Relaxed structures: Cs4Au2AsP

In Cs4Au2AsP, every As atom was replaced by Sb or Bi. Each began in the structure of Cs4Au2AsP, and the atoms and the lattice relaxed within its symmetry.

Cs4Au2BiP (Amm2), relaxed in TM (VASP):
{"group": "Amm2", "cell": {"a": 6.827, "b": 11.291, "c": 7.831}, "sites": [["Au", "4c", 0.2813, 0, 0.0165], ["Bi", "2a", 0, 0, 0.764], ["Cs", "4d", 0, 0.1638, 0.3227], ["Cs", "4e", 0.5, 0.1748, 0.6517], ["P", "2b", 0.5, 0, 0.2543]]}
